Relaxed structures: P63/mmc ScTe(10-10) on Pnma ZrGe(001)

2 cells of ScTe(10-10) on 4 of ZrGe(001), with [1-210] along [1-10]; the film is strained by +1.0% and −3.3% in the plane and +1.3% along its normal. The learned potential PET-MAD placed the film on the substrate, for up to three pairs of terminations. DFT then relaxed up to 6 Å on each side of the interface, with the rest of the substrate held and the rest of the film rigid, and the same atoms of each slab alone.

The interface (40 Ge, 32 Sc, 32 Te and 40 Zr atoms), relaxed in r2SCAN+rVV10:
144
Lattice="3.9027 7.0806 0 -11.708 7.0806 0 0 0 43.2" pbc="T T F"
Ge -8.777 7.364 7.399
Ge -4.874 7.364 7.399
Ge -0.971 7.364 7.399
Ge 2.931 7.364 7.399
Zr -2.925 2.118 7.473
Zr 0.978 2.118 7.473
Zr -6.827 9.199 7.473
Zr -2.925 9.199 7.473
Ge -4.873 3.96 7.999
Ge -0.97 3.96 7.999
Ge -8.775 11.041 7.999
Ge -4.873 11.041 7.999
Zr -6.827 5.829 8.574
Zr -2.924 5.829 8.574
Zr 0.979 5.829 8.574
Zr -6.827 12.909 8.574
Zr -0.973 1.296 10.014
Zr -8.779 8.376 10.014
Zr -4.876 8.376 10.014
Zr -0.973 8.376 10.014
Ge -2.927 3.258 10.058
Ge 0.976 3.258 10.058
Ge -6.83 10.338 10.058
Ge -2.927 10.338 10.058
Ge -10.729 6.761 11.161
Ge -6.826 6.761 11.161
Ge -2.923 6.761 11.161
Ge 0.98 6.761 11.161
Zr -4.876 4.811 11.261
Zr -0.973 4.811 11.261
Zr -8.778 11.891 11.261
Zr -4.876 11.891 11.261
Zr -2.927 2.291 12.678
Zr 0.976 2.291 12.678
Zr -6.83 9.371 12.678
Zr -2.927 9.371 12.678
Ge -8.781 7.423 12.792
Ge -4.878 7.423 12.792
Ge -0.976 7.423 12.792
Ge 2.927 7.423 12.792
Ge -4.878 3.882 13.849
Ge -0.976 3.882 13.849
Ge -8.781 10.963 13.849
Ge -4.878 10.963 13.849
Zr -6.83 5.831 13.964
Zr -2.927 5.831 13.964
Zr 0.976 5.831 13.964
Zr -6.83 12.911 13.964
Zr -0.965 1.251 15.366
Zr -8.767 8.347 15.424
Zr -4.911 8.339 15.389
Zr -1.004 8.343 15.374
Ge -2.94 3.188 15.518
Ge 0.974 3.22 15.48
Ge -6.826 10.31 15.502
Ge -2.95 10.297 15.484
Ge 0.98 6.758 16.516
Zr -0.997 4.822 16.631
Ge -10.69 6.774 16.601
Ge -6.856 6.788 16.632
Ge -2.983 6.75 16.555
Zr -4.912 4.776 16.689
Zr -8.766 11.896 16.685
Zr -4.876 11.92 16.679
Zr 1.026 2.313 18.033
Zr -2.952 2.213 18.102
Zr -6.846 9.448 18.109
Zr -2.995 9.421 18.058
Ge -1.071 7.442 18.151
Ge 3.017 7.413 18.216
Ge -4.944 7.48 18.363
Ge -8.753 7.632 18.891
Ge -0.996 3.719 19.141
Zr 0.918 5.774 19.171
Zr -6.832 5.684 19.273
Zr -2.96 5.757 19.267
Ge -4.891 10.93 19.348
Ge -4.868 3.744 19.373
Ge -8.83 10.959 19.439
Zr -6.797 12.832 19.357
Sc -1.368 8.296 20.739
Te 1.534 8.036 20.965
Sc 0.351 2.408 21.207
Sc -2.972 3.635 21.548
Te -0.871 5.517 21.524
Te -3.98 6.938 21.934
Sc 2.337 5.337 21.95
Te -6.816 13.536 22.407
Te -8.804 9.753 22.754
Te -1.529 10.269 22.823
Te -1.079 2.836 23.895
Sc -5.311 5.712 24.137
Sc -3.526 8.802 24.081
Sc -6.632 11.104 24.066
Sc -8.604 7.25 24.153
Sc -1.974 5.881 24.3
Te 0.9 6.408 24.253
Sc 3.471 7.205 25.017
Sc 0.238 9.189 24.996
Sc 1.409 3.725 25.127
Te -6.077 8.298 25.227
Te -4.009 11.702 25.207
Te -3.855 4.678 26.343
Te -2.006 8.129 26.362
Te -9.903 8.215 26.431
Te -7.947 11.753 26.437
Te -0.099 4.668 27.538
Te 1.852 8.208 27.538
Sc -4.435 7.298 27.611
Sc -7.464 9.116 27.611
Sc -2.484 10.839 27.611
Sc -5.513 12.656 27.611
Sc 0.443 1.99 28.764
Sc -2.59 3.806 28.762
Sc 2.394 5.531 28.764
Te -6.926 6.439 28.84
Sc -0.639 7.346 28.762
Te -4.974 9.979 28.84
Te -3.058 6.444 29.902
Te -8.848 9.975 29.901
Te -1.107 9.984 29.902
Te -6.897 13.515 29.901
Te -1.076 2.904 31.221
Te 0.875 6.444 31.221
Sc -5.264 5.414 31.335
Sc -8.589 7.458 31.327
Sc -3.313 8.954 31.335
Sc -6.638 10.998 31.327
Sc 1.53 3.688 32.184
Sc -1.729 5.664 32.189
Sc 3.481 7.228 32.184
Te -5.953 8.209 32.189
Sc 0.223 9.204 32.189
Te -4.002 11.749 32.189
Te -3.79 4.564 33.816
Te -1.838 8.104 33.816
Te -10.066 8.323 33.807
Te -8.114 11.864 33.807
Sc -7.36 9.067 34.446
Sc -5.408 12.607 34.446
Sc -4.545 7.362 34.452
Sc -2.594 10.903 34.452
Te -6.93 6.445 35.845
Te -4.978 9.985 35.845

The strained slab of P63/mmc ScTe(10-10) alone (32 Sc and 32 Te atoms), relaxed in r2SCAN+rVV10:
64
Lattice="3.9027 7.0806 0 -11.708 7.0806 0 0 0 28.8" pbc="T T F"
Te -0.145 4.64 6.729
Te 1.805 8.182 6.729
Sc 0.291 2.023 8.1
Sc -2.534 3.719 8.1
Sc 2.244 5.567 8.098
Sc -0.583 7.255 8.099
Te -3.289 6.516 8.745
Te -8.712 9.849 8.744
Te -1.336 10.054 8.745
Te -6.758 13.387 8.744
Te -1.122 2.869 10.361
Sc -5.329 5.396 10.359
Te 0.83 6.409 10.361
Sc -8.622 7.428 10.358
Sc -3.378 8.938 10.359
Sc -6.67 10.965 10.359
Sc 1.505 3.647 11.238
Sc -1.797 5.629 11.238
Sc 3.457 7.189 11.236
Sc 0.156 9.171 11.239
Te -5.999 8.18 11.399
Te -4.048 11.722 11.399
Te -4.011 4.616 12.658
Te -9.941 8.202 12.66
Te -2.059 8.156 12.657
Te -7.989 11.743 12.659
Te -0.147 4.639 13.759
Sc -4.483 7.269 13.832
Te 1.804 8.179 13.759
Sc -7.513 9.087 13.832
Sc -2.532 10.809 13.832
Sc -5.561 12.627 13.832
Sc 0.395 1.961 14.985
Sc -2.638 3.776 14.983
Sc 2.346 5.501 14.985
Sc -0.687 7.317 14.983
Te -6.974 6.41 15.061
Te -5.023 9.95 15.061
Te -3.107 6.415 16.122
Te -8.896 9.946 16.122
Te -1.155 9.955 16.122
Te -6.945 13.486 16.122
Te -1.124 2.875 17.441
Te 0.827 6.415 17.441
Sc -8.637 7.429 17.548
Sc -6.686 10.969 17.548
Sc -5.312 5.384 17.555
Sc -3.361 8.925 17.555
Sc 1.481 3.659 18.404
Sc -1.777 5.634 18.41
Sc 3.433 7.199 18.404
Te -6.002 8.179 18.41
Sc 0.174 9.175 18.41
Te -4.05 11.72 18.41
Te -3.838 4.535 20.037
Te -1.887 8.075 20.037
Te -10.114 8.294 20.028
Te -8.163 11.835 20.028
Sc -4.593 7.333 20.673
Sc -7.408 9.038 20.666
Sc -2.642 10.873 20.673
Sc -5.457 12.578 20.666
Te -6.978 6.416 22.066
Te -5.027 9.956 22.066
